Relaxed structures from a DFT study of an O vacancy near the interface of amorphous Al2O3 on amorphous InGaZn4O7

They can include metastable forms and reference structures, such as a clean host or a free molecule. Learned potentials proposed many of the starting structures, and made any amorphous part.

A periodic cell (Al52Ga11In11O154Zn44, charge -2), relaxed in r2SCAN:
272
Lattice="11 0 0 0 11 0 0 0 25.5228" pbc="T T T"
Al 3.594 1.363 0.086
O 5.506 3.883 0.137
Zn 3.557 4.396 0.06
O 8.569 7.763 0.148
Zn 0.521 1.312 0.161
Al 10.68 4.587 0.312
Zn 2.208 7.034 0.449
Zn 5.08 8.632 0.392
Ga 6.624 0.491 0.476
Zn 10.511 7.919 0.48
O 7.002 9.725 0.559
In 7.565 5.821 0.667
O 3.2 8.896 0.79
Zn 8.568 2.292 1.377
O 2.994 5.622 1.424
O 6 7.212 1.424
O 10.362 1.471 1.746
O 3.912 1.936 1.725
O 7.771 3.997 2.007
O 6.864 1.349 2.06
O 10.887 4.473 2.087
O 0.917 7.644 2.073
In 7.758 8.459 2.126
In 5.733 3.211 2.281
Zn 4.469 6.507 2.417
O 8.681 6.588 2.52
Zn 1.373 5.686 2.609
Zn 2.416 9.023 2.672
Zn 10.783 10.888 2.843
O 9.58 9.345 2.963
Zn 0.017 2.76 3.066
O 1.754 10.839 3.108
Ga 3.122 1.184 3.265
O 4.849 4.849 3.328
Zn 10.531 7.666 3.526
O 3.809 7.944 3.615
In 8.873 4.832 3.662
O 6.991 9.601 3.665
O 4.481 0.052 3.835
Zn 6.427 0.649 3.869
O 5.888 2.524 4.328
O 1.963 5.425 4.458
Zn 5.297 8.965 4.455
In 3.36 3.659 4.624
Ga 8.697 9.988 4.634
O 10.167 3.328 4.696
O 10.324 0.142 4.812
O 0.979 8.391 4.825
Zn 5.681 5.707 4.87
O 9.964 6.323 5.006
Zn 2.636 7.259 5.064
O 7.556 5.052 5.316
Zn 1.069 10.33 5.258
O 7.74 0.388 5.431
O 6.319 7.378 5.55
Zn 4.349 0.531 5.711
In 0.362 4.806 5.763
Zn 9.448 1.551 5.944
Ga 8.111 6.865 5.925
O 8.921 8.634 5.872
O 4.609 4.547 6.067
O 2.493 0.264 6.21
In 6.511 3.24 6.189
O 5.064 9.749 6.234
In 10.802 7.95 6.577
O 1.805 3.548 6.699
O 3.284 7.701 6.832
Zn 6.669 10.771 6.939
O 5.439 1.456 7.046
Zn 1.536 1.629 7.081
O 8.242 2.477 7.184
Zn 5.352 8.107 7.232
O 0.835 9.506 7.449
Zn 2.898 9.596 7.39
O 0.591 6.174 7.452
O 10.72 1.451 7.629
O 8.683 6.816 7.75
Zn 4.667 5.078 7.931
O 6.247 4.022 8.227
Zn 2.361 6.79 8.233
Zn 9.734 2.88 8.547
Ga 1.977 3.839 8.534
O 5.569 6.724 8.54
O 6.768 9.606 8.468
Zn 4.26 1.194 8.563
Zn 0.059 10.803 8.64
Zn 7.017 2.329 8.785
Zn 7.294 5.609 8.832
O 2.603 2.134 8.941
Zn 10.242 5.721 8.914
O 3.875 10.311 8.939
In 8.379 8.475 9.108
O 3.134 5.113 9.152
O 0.406 3.997 9.447
O 8.797 4.476 9.373
O 9.526 10.12 9.723
O 5.699 1.4 9.941
O 2.389 7.72 9.874
O 8.585 2.04 10.094
Zn 5.716 10.225 10.082
O 10.438 7.135 10.251
O 1.175 10.965 10.27
O 7.52 7.094 10.437
Zn 5.521 7.281 10.384
In 2.857 9.616 10.683
Ga 8.568 0.366 10.826
In 2.149 1.704 10.99
Ga 1.083 7.257 11.046
Ga 8.44 3.688 11.102
Zn 3.478 5.118 11.19
O 4.771 8.844 11.258
Ga 5.432 2.472 11.389
O 6.62 3.9 11.37
Zn 0.412 4.41 11.381
Zn 10.794 9.976 11.396
O 7.156 10.418 11.398
O 3.74 3.204 11.624
Zn 8.982 6.951 11.715
O 3.476 0.318 11.838
O 9.612 4.95 11.861
O 4.937 6.141 11.953
O 1.71 5.778 12.068
O 1.189 8.8 12.05
O 9.78 0.402 12.21
O 0.728 2.667 12.181
O 9.388 8.629 12.678
Zn 6.482 5.32 12.755
O 8.466 2.652 12.902
Zn 4.734 7.844 12.971
Zn 7.742 9.581 13.019
O 5.639 1.623 13.143
Ga 10.183 1.972 13.121
Al 4.117 0.551 13.431
O 7.995 6.231 13.631
Zn 0.015 8.588 13.685
Zn 9.666 5.298 13.797
Zn 4.282 3.298 13.944
O 3.013 7.542 13.886
Al 2.005 6.083 14.004
Ga 7.105 2.436 14.107
Zn 1.562 2.705 14.145
O 6.324 8.323 14.114
O 2.712 4.446 14.242
O 3.189 1.682 14.31
O 6.171 4.081 14.32
O 0.232 6.683 14.255
O 4.221 10.001 14.344
O 0.184 1.275 14.446
O 10.548 3.764 14.403
O 7.21 10.629 14.615
O 1.237 9.64 14.834
Al 2.857 8.935 14.938
Al 7.561 7.319 14.97
Al 5.781 9.763 15.251
Al 0.367 0.009 15.559
O 7.791 1.895 15.763
O 9.014 7.84 15.859
Al 8.127 0.189 15.972
Al 5.886 4.775 16.033
O 4.35 5.704 16.004
O 1.846 6.027 16.019
O 9.714 10.432 15.961
O 4.581 3.258 16.136
Al 10.758 3.788 16.117
Al 2.98 4.425 16.136
Al 0.211 6.712 16.072
O 6.824 6.374 16.243
O 1.491 3.265 16.268
O 5.315 0.171 16.554
O 10.105 5.436 16.605
O 3.178 8.436 16.589
O 6.335 8.906 16.705
O 7.389 4.16 16.964
Al 9.724 8.973 16.965
O 0.905 0.534 17.071
Al 4.823 1.797 17.08
O 0.328 8.205 17.07
O 9.847 2.868 17.241
Al 3.479 6.493 17.385
Al 1.609 2.005 17.531
Al 7.951 2.543 17.514
Al 8.515 5.402 17.516
O 7.727 0.017 17.719
Al 6.396 7.468 17.794
Al 1.921 8.669 17.83
O 3.28 1.544 17.934
O 3.07 4.721 17.931
Al 6.065 10.259 17.979
O 6.154 2.34 18.185
O 4.996 6.572 18.43
O 7.758 6.618 18.575
O 2.403 7.203 18.619
O 9.471 9.439 18.663
O 2.222 10.047 18.842
O 1.081 2.943 18.928
O 8.766 1.912 19.09
Al 10.179 3.087 19.095
O 9.146 4.587 19.074
O 5.971 8.832 19.079
Al 8.925 0.148 19.232
O 5.083 0.147 19.336
Al 3.326 0.361 19.255
Al 2.501 4.191 19.488
Al 5.73 3.095 19.701
O 6.436 4.692 20.032
O 3.934 3.099 20.094
O 1.118 5.305 20.06
Al 8.17 5.635 20.141
Al 5.174 5.931 20.066
O 0.724 8.424 20.136
Al 9.998 8.508 20.052
O 10.665 0.267 20.246
Al 2.014 6.968 20.33
Al 1.172 10.157 20.42
O 9.347 6.991 20.452
O 7.741 10.804 20.543
O 3.553 5.576 20.625
Al 5.027 8.641 20.564
O 2.432 0.435 20.788
Al 6.097 0.346 20.888
O 10.508 3.046 20.933
O 3.299 8.334 20.97
O 5.911 2.081 21.135
O 5.846 7.154 21.175
Al 0.552 4.377 21.419
O 9.509 9.193 21.623
Al 10.731 1.443 21.656
O 5.281 9.974 21.66
Al 4.26 2.634 21.836
O 2.17 3.765 22.022
O 8.348 5.564 22.005
O 1.823 6.651 22.136
Al 9.024 7.306 22.178
Al 8.396 10.482 22.214
O 0.934 10.079 22.35
O 9.214 1.134 22.493
Al 3.272 5.335 22.506
Al 2.338 0.328 22.586
O 3.961 1.145 22.741
O 4.706 4.091 22.79
Al 2.968 8.068 22.752
O 1.055 1.625 22.914
O 10.764 4.839 22.942
O 6.814 0.329 22.953
O 7.622 7.957 22.984
O 4.205 6.826 23.142
Al 5.967 7.224 23.076
Al 8.937 4.597 23.322
O 10.437 7.505 23.253
O 7.535 3.394 23.356
Al 10.61 9.314 23.378
Al 5.043 10.559 23.388
Al 7.872 1.676 23.508
O 3.243 9.845 23.468
Al 0.821 6.369 23.669
Al 1.65 3.266 23.769
O 8.954 9.956 23.877
Al 6.026 4.229 23.99
O 2.262 5.083 24.071
O 5.736 8.868 24.087
O 6.535 5.888 24.184
O 1.949 7.863 24.239
Al 7.698 8.89 24.552
O 3.032 2.739 24.741
Al 2.116 9.579 25.009
O 5.011 0.416 25.078
O 0.384 3.158 25.072
O 9.069 4.742 25.091
O 0.292 9.543 25.074
O 7.985 1.471 25.22
O 2.158 0.338 25.441
O 0.329 6.164 25.418

A periodic cell (Al52Ga11In11O154Zn44), relaxed in r2SCAN:
272
Lattice="11 0 0 0 11 0 0 0 25.5228" pbc="T T T"
Al 3.604 1.348 0.085
Zn 3.573 4.399 0.054
O 8.54 7.722 0.141
Zn 0.547 1.332 0.188
O 5.555 3.95 0.16
Al 10.673 4.552 0.379
Zn 2.223 6.988 0.421
Zn 10.505 7.868 0.403
Zn 5.083 8.611 0.367
Ga 6.646 0.498 0.473
In 7.51 5.784 0.595
O 7.022 9.729 0.556
O 3.212 8.854 0.778
Zn 8.581 2.348 1.338
O 2.978 5.598 1.448
O 6.011 7.176 1.43
O 3.951 1.943 1.725
O 10.347 1.51 1.751
O 7.787 4.061 2.029
O 6.891 1.374 2.059
O 0.899 7.634 2.091
In 7.751 8.438 2.069
O 10.831 4.412 2.173
In 5.754 3.232 2.285
Zn 4.45 6.497 2.413
Zn 1.331 5.65 2.592
O 8.811 6.705 2.592
Zn 2.404 8.986 2.608
Zn 10.766 10.89 2.78
O 1.789 10.821 3.017
O 9.534 9.449 3.088
Ga 3.153 1.171 3.225
O 4.856 4.855 3.34
Zn 10.903 2.533 3.356
Zn 10.514 7.702 3.514
In 8.933 4.91 3.639
O 3.781 7.935 3.606
O 6.875 9.551 3.588
O 4.479 0.073 3.879
Zn 6.401 0.682 3.851
O 5.925 2.542 4.328
O 1.952 5.487 4.457
Zn 5.229 8.94 4.462
O 10.75 0.814 4.602
In 3.344 3.694 4.627
Ga 8.44 9.831 4.591
O 10.111 3.525 4.791
O 0.939 8.523 4.829
Zn 5.692 5.717 4.876
Zn 1.159 10.476 5.047
O 9.99 6.406 5.08
Zn 2.589 7.332 5.062
O 7.582 5.079 5.295
O 7.86 0.377 5.356
O 6.327 7.376 5.565
Zn 4.341 0.484 5.778
In 0.387 4.893 5.779
Zn 9.488 1.553 5.949
O 8.878 8.663 5.903
Ga 8.103 6.857 5.972
O 4.607 4.555 6.064
In 6.526 3.262 6.187
O 5.214 9.777 6.201
O 2.485 0.224 6.253
In 10.784 7.997 6.57
O 1.761 3.564 6.676
O 3.256 7.773 6.818
O 5.466 1.462 7.048
Zn 6.746 10.84 6.956
Zn 1.517 1.629 7.059
O 8.223 2.421 7.17
Zn 5.356 8.186 7.266
O 0.593 6.216 7.451
Zn 2.739 9.594 7.486
O 10.71 1.456 7.638
O 0.749 9.47 7.577
O 8.712 6.864 7.774
Zn 4.687 5.104 7.927
O 6.279 4.059 8.197
Zn 2.381 6.807 8.228
Ga 1.984 3.836 8.522
O 5.568 6.762 8.525
O 6.809 9.642 8.472
Zn 4.263 1.18 8.568
Zn 9.72 2.867 8.564
Zn 0.035 10.845 8.698
Zn 7.003 2.357 8.799
O 2.59 2.121 8.89
Zn 7.303 5.636 8.871
Zn 10.25 5.734 8.941
O 3.868 10.294 8.922
O 3.135 5.125 9.108
In 8.387 8.498 9.182
O 0.409 4.019 9.422
O 8.806 4.472 9.35
O 9.518 10.145 9.756
O 5.696 1.407 9.935
O 2.379 7.733 9.864
O 8.569 2.047 10.089
Zn 5.718 10.235 10.092
O 10.417 7.165 10.248
O 1.185 10.984 10.287
O 7.516 7.076 10.437
Zn 5.507 7.28 10.385
In 2.86 9.618 10.705
Ga 8.556 0.389 10.861
In 2.164 1.715 10.987
Ga 1.069 7.278 11.041
Ga 8.432 3.69 11.11
Zn 3.465 5.125 11.203
O 6.607 3.918 11.337
O 4.776 8.847 11.252
Ga 5.417 2.487 11.387
Zn 0.414 4.41 11.378
Zn 10.798 10.011 11.445
O 7.159 10.402 11.4
O 3.715 3.205 11.521
Zn 8.972 6.95 11.748
O 3.507 0.328 11.815
O 9.613 4.953 11.843
O 4.934 6.145 11.941
O 1.701 5.786 12.036
O 1.194 8.814 12.046
O 9.777 0.437 12.224
O 0.732 2.675 12.165
O 9.396 8.647 12.661
Zn 6.468 5.315 12.761
O 8.455 2.66 12.88
Zn 4.741 7.846 12.981
Zn 7.742 9.579 13.036
O 5.641 1.642 13.127
Ga 10.187 2.008 13.147
Al 4.135 0.541 13.419
O 7.999 6.236 13.609
Zn 0.012 8.581 13.694
Zn 9.665 5.288 13.795
O 3.012 7.537 13.87
Zn 4.31 3.277 14.035
Al 2.004 6.078 14.008
Ga 7.113 2.437 14.109
Zn 1.583 2.691 14.141
O 6.338 8.321 14.109
O 2.721 4.435 14.218
O 0.219 6.668 14.225
O 3.204 1.669 14.294
O 6.184 4.086 14.325
O 4.23 9.989 14.331
O 0.214 1.26 14.426
O 10.516 3.729 14.39
O 7.205 10.64 14.609
O 1.239 9.625 14.832
Al 2.861 8.923 14.935
Al 7.573 7.315 14.969
Al 5.786 9.761 15.255
Al 0.372 0 15.553
O 7.799 1.896 15.756
O 9.049 7.823 15.838
O 9.715 10.423 15.95
Al 8.131 0.188 15.97
Al 5.892 4.779 16.047
O 4.347 5.701 15.997
O 1.826 6.016 15.983
O 4.586 3.252 16.141
Al 10.751 3.768 16.109
Al 2.962 4.439 16.132
Al 0.187 6.71 16.053
O 6.832 6.372 16.236
O 1.489 3.258 16.252
O 5.317 0.161 16.553
O 10.1 5.416 16.584
O 3.188 8.419 16.584
O 6.37 8.903 16.7
O 7.389 4.152 16.976
Al 9.733 8.967 16.963
O 0.907 0.525 17.065
Al 4.828 1.788 17.09
O 0.333 8.193 17.067
O 9.847 2.853 17.243
Al 3.502 6.497 17.392
Al 1.61 1.997 17.523
Al 7.953 2.53 17.523
Al 8.528 5.383 17.523
O 7.733 0.027 17.718
Al 6.414 7.463 17.795
Al 1.926 8.658 17.826
O 3.28 1.54 17.933
O 3.064 4.728 17.92
Al 6.074 10.254 17.975
O 6.156 2.331 18.195
O 5.017 6.555 18.425
O 7.774 6.608 18.573
O 2.418 7.199 18.622
O 9.473 9.432 18.663
O 2.224 10.037 18.842
O 1.087 2.938 18.921
O 8.772 1.907 19.104
Al 10.188 3.077 19.098
O 9.165 4.58 19.079
O 5.968 8.825 19.073
Al 8.932 0.143 19.234
O 5.083 0.137 19.329
Al 3.325 0.353 19.25
Al 2.502 4.181 19.47
Al 5.737 3.09 19.713
O 6.449 4.686 20.05
O 3.935 3.1 20.092
O 1.132 5.29 20.068
Al 8.184 5.623 20.144
Al 5.184 5.924 20.065
O 0.728 8.409 20.144
Al 10.002 8.502 20.053
O 10.674 0.25 20.258
Al 2.019 6.958 20.331
Al 1.182 10.141 20.419
O 9.346 6.989 20.46
O 3.564 5.576 20.632
Al 5.021 8.642 20.559
O 7.747 10.79 20.55
O 2.439 0.427 20.793
Al 6.097 0.335 20.867
O 10.523 3.032 20.942
O 3.295 8.334 20.98
O 5.9 2.064 21.146
O 5.843 7.156 21.172
Al 0.573 4.356 21.424
O 9.532 9.18 21.643
Al 10.739 1.429 21.662
O 5.282 9.975 21.662
Al 4.24 2.626 21.835
O 2.19 3.749 22.045
O 8.377 5.548 22.019
O 1.824 6.636 22.145
Al 9.034 7.292 22.184
Al 8.402 10.468 22.218
O 0.95 10.06 22.367
O 9.222 1.119 22.5
Al 3.281 5.333 22.504
Al 2.342 0.317 22.587
O 3.956 1.141 22.767
O 4.705 4.079 22.8
Al 2.961 8.062 22.754
O 1.058 1.613 22.939
O 6.822 0.312 22.981
O 10.792 4.808 22.964
O 7.625 7.955 22.97
Al 5.966 7.228 23.051
O 4.206 6.828 23.154
Al 8.967 4.572 23.327
O 10.43 7.481 23.295
O 7.547 3.387 23.362
Al 10.613 9.303 23.373
Al 5.049 10.567 23.385
Al 7.878 1.666 23.502
O 3.249 9.837 23.491
Al 0.824 6.338 23.675
Al 1.656 3.26 23.783
O 8.963 9.942 23.891
Al 6.036 4.222 23.965
O 2.28 5.082 24.09
O 5.751 8.862 24.092
O 6.537 5.887 24.156
O 1.937 7.849 24.246
Al 7.69 8.885 24.529
O 3.041 2.736 24.768
Al 2.114 9.567 25.009
O 5.025 0.407 25.096
O 0.404 3.16 25.109
O 9.073 4.711 25.116
O 0.287 9.522 25.097
O 7.998 1.486 25.221
O 2.163 0.321 25.492
O 0.337 6.12 25.451

A periodic cell (Al52Ga11In11O154Zn44, charge +1, net moment 1 μB), relaxed in r2SCAN:
272
Lattice="11 0 0 0 11 0 0 0 25.5228" pbc="T T T"
O 2.121 0.281 0.053
Zn 0.482 1.28 0.092
Zn 3.567 4.345 0.086
Al 3.527 1.329 0.203
O 5.493 3.82 0.214
Zn 2.357 6.848 0.205
O 8.562 7.784 0.186
Al 10.653 4.586 0.301
Zn 5.066 8.646 0.382
Ga 6.599 0.504 0.494
Zn 10.523 7.896 0.452
O 6.99 9.745 0.597
In 7.554 5.856 0.667
O 3.176 8.781 0.761
Zn 8.532 2.335 1.358
O 5.995 7.232 1.43
O 3.015 5.6 1.453
O 10.344 1.491 1.764
O 3.732 1.889 1.911
O 6.814 1.373 2.102
O 7.754 3.967 2.105
O 10.828 4.493 2.086
O 0.807 7.592 2.103
In 7.738 8.474 2.137
In 5.688 3.203 2.349
Zn 4.485 6.519 2.401
Zn 1.337 5.709 2.519
O 8.599 6.585 2.532
Zn 2.342 8.8 2.576
Zn 10.713 10.851 2.746
O 9.551 9.335 3.008
O 1.664 10.614 2.997
Zn 10.882 2.799 3.051
Ga 3.089 0.767 3.242
O 4.947 4.919 3.389
Zn 10.528 7.699 3.582
O 3.817 7.918 3.624
In 8.842 4.892 3.688
O 7.014 9.561 3.739
O 4.568 10.875 3.805
Zn 6.437 0.604 3.854
O 5.591 2.459 4.437
O 1.928 5.521 4.405
Zn 5.246 9.011 4.478
O 10.307 0.228 4.749
O 10.212 3.441 4.712
In 3.425 3.91 4.689
Ga 8.706 10.002 4.663
O 0.999 8.431 4.843
Zn 5.764 5.841 4.929
O 9.911 6.373 5.006
Zn 2.656 7.303 5.075
Zn 1.117 10.424 5.124
O 2.471 1.014 5.21
O 7.697 0.396 5.44
O 7.569 5.069 5.37
O 6.444 7.485 5.627
Zn 4.396 0.688 5.662
In 0.364 4.973 5.739
Zn 9.417 1.542 5.954
Ga 8.22 6.934 6.012
O 9.064 8.725 5.961
O 4.679 4.694 6.126
In 6.487 3.288 6.22
O 4.857 9.804 6.285
Zn 1.466 1.807 6.644
O 1.811 3.74 6.651
In 10.96 8.195 6.663
O 3.329 7.6 6.84
Zn 6.614 10.8 6.957
O 5.448 1.472 7.092
O 8.25 2.507 7.156
O 1.153 9.88 7.184
Zn 5.51 8.149 7.298
O 0.55 6.336 7.423
Zn 3.134 9.477 7.438
O 10.806 1.554 7.513
O 8.681 6.884 7.829
Zn 4.68 5.106 8.02
O 6.252 4.028 8.247
Zn 2.393 6.722 8.244
O 6.745 9.526 8.378
Zn 9.756 2.926 8.52
Ga 1.978 3.796 8.527
Zn 4.268 1.228 8.621
O 5.575 6.737 8.597
Zn 0.257 10.973 8.597
O 2.556 2.083 8.834
Zn 7.037 2.365 8.814
Zn 7.296 5.639 8.884
Zn 10.199 5.791 8.923
O 3.911 10.334 8.981
O 3.106 5.093 9.163
In 8.372 8.541 9.269
O 0.381 4.058 9.362
O 8.793 4.486 9.36
O 9.652 10.177 9.534
O 2.279 7.824 9.761
O 5.751 1.369 9.96
O 8.623 2.05 10.04
Zn 5.715 10.214 10.076
O 10.412 7.194 10.248
O 1.214 10.976 10.271
Zn 5.544 7.263 10.45
O 7.532 7.069 10.478
Ga 8.658 0.356 10.709
In 2.878 9.608 10.731
In 2.186 1.705 10.982
Ga 1.075 7.282 11.022
Ga 8.449 3.685 11.106
O 7.357 10.173 11.153
O 6.625 3.903 11.347
Zn 0.419 4.415 11.34
Zn 3.475 5.094 11.257
O 4.789 8.839 11.277
Ga 5.443 2.469 11.4
Zn 10.827 9.983 11.395
O 3.734 3.174 11.478
O 3.52 0.32 11.822
O 9.629 4.946 11.843
Zn 8.989 6.939 11.777
O 1.708 5.791 12.005
O 4.94 6.125 11.979
O 1.227 8.81 12.04
O 9.785 0.415 12.141
O 0.731 2.675 12.118
O 9.44 8.66 12.632
Zn 6.491 5.3 12.776
O 8.47 2.636 12.864
Zn 4.753 7.829 13.016
Zn 7.782 9.603 12.987
O 5.668 1.603 13.119
Ga 10.2 1.974 13.097
Al 4.139 0.536 13.429
O 8.022 6.224 13.615
Zn 0.038 8.583 13.688
Zn 9.685 5.261 13.798
O 3.015 7.532 13.879
Al 2.002 6.079 14.023
Ga 7.13 2.424 14.105
Zn 1.569 2.695 14.14
Zn 4.319 3.275 14.072
O 6.369 8.326 14.093
O 2.723 4.436 14.205
O 0.218 6.665 14.209
O 3.204 1.681 14.275
O 6.189 4.067 14.329
O 4.24 9.981 14.336
O 0.231 1.212 14.358
O 10.538 3.701 14.387
O 7.229 10.64 14.572
O 1.252 9.614 14.837
Al 7.587 7.309 14.971
Al 2.872 8.915 14.951
Al 5.809 9.76 15.24
Al 0.372 10.993 15.536
O 7.802 1.891 15.755
O 9.068 7.813 15.836
O 9.716 10.417 15.943
Al 8.133 0.184 15.963
O 4.34 5.698 16.005
O 1.806 6.008 15.974
Al 0.164 6.716 16.043
Al 10.75 3.765 16.111
Al 2.951 4.445 16.138
Al 5.891 4.777 16.056
O 1.49 3.255 16.247
O 4.582 3.251 16.15
O 6.821 6.374 16.229
O 5.334 0.165 16.537
O 10.091 5.409 16.575
O 3.192 8.408 16.599
O 6.38 8.904 16.695
O 0.902 0.534 17.041
O 7.385 4.148 16.981
Al 9.733 8.967 16.968
Al 4.827 1.783 17.096
O 0.331 8.19 17.069
O 9.844 2.853 17.245
Al 3.508 6.496 17.41
Al 1.607 1.995 17.518
Al 7.948 2.523 17.527
Al 8.534 5.368 17.534
O 7.732 0.029 17.715
Al 6.413 7.46 17.797
Al 1.918 8.648 17.83
O 3.274 1.534 17.932
O 3.056 4.729 17.926
Al 6.073 10.25 17.97
O 6.148 2.33 18.204
O 5.016 6.556 18.442
O 7.773 6.601 18.569
O 2.41 7.192 18.632
O 9.46 9.428 18.668
O 2.192 10.036 18.84
O 1.082 2.931 18.919
O 8.767 1.906 19.107
Al 10.185 3.07 19.105
O 9.161 4.574 19.091
O 5.968 8.825 19.079
Al 8.92 0.142 19.243
Al 3.302 0.346 19.249
O 5.063 0.13 19.316
Al 2.486 4.171 19.47
Al 5.719 3.098 19.715
O 3.916 3.103 20.112
O 6.434 4.69 20.056
O 1.125 5.277 20.077
Al 8.166 5.616 20.148
Al 5.174 5.934 20.09
Al 9.978 8.494 20.063
O 0.705 8.401 20.157
O 10.649 0.248 20.268
Al 2.004 6.949 20.336
Al 1.156 10.138 20.421
O 9.324 6.979 20.476
Al 5.02 8.649 20.574
O 7.721 10.812 20.558
O 3.557 5.576 20.659
Al 6.066 0.344 20.848
O 2.42 0.423 20.794
O 10.524 3.023 20.952
O 3.284 8.337 20.982
O 5.887 2.068 21.148
O 5.826 7.163 21.209
Al 0.554 4.358 21.439
O 9.471 9.182 21.64
Al 10.72 1.421 21.677
O 5.264 9.994 21.669
Al 4.245 2.628 21.853
O 8.317 5.551 22.028
O 2.159 3.755 22.092
O 1.806 6.622 22.148
Al 8.983 7.3 22.189
Al 8.367 10.489 22.225
O 0.919 10.063 22.361
O 9.198 1.134 22.52
Al 3.265 5.332 22.527
Al 2.329 0.311 22.584
Al 2.94 8.08 22.744
O 3.937 1.15 22.779
O 4.683 4.07 22.851
O 6.792 0.328 23.026
O 1.04 1.593 22.973
O 10.746 4.834 22.964
O 7.6 7.92 23.044
Al 5.938 7.222 23.107
O 4.172 6.841 23.19
Al 8.915 4.585 23.333
O 10.389 7.501 23.277
O 7.515 3.384 23.408
Al 10.579 9.312 23.373
Al 5.023 10.591 23.402
Al 7.86 1.667 23.537
O 3.222 9.853 23.504
Al 0.758 6.368 23.638
Al 1.641 3.24 23.805
O 8.932 9.959 23.89
Al 6.006 4.2 24.04
O 2.282 5.089 24.133
O 5.727 8.894 24.108
O 1.881 7.878 24.205
O 6.471 5.872 24.256
Al 7.681 8.902 24.568
O 2.973 2.697 24.849
Al 2.081 9.554 25.024
O 0.339 3.142 25.086
O 9.033 4.742 25.12
O 0.255 9.553 25.091
O 4.961 0.428 25.165
O 7.98 1.468 25.262
O 0.336 6.147 25.417
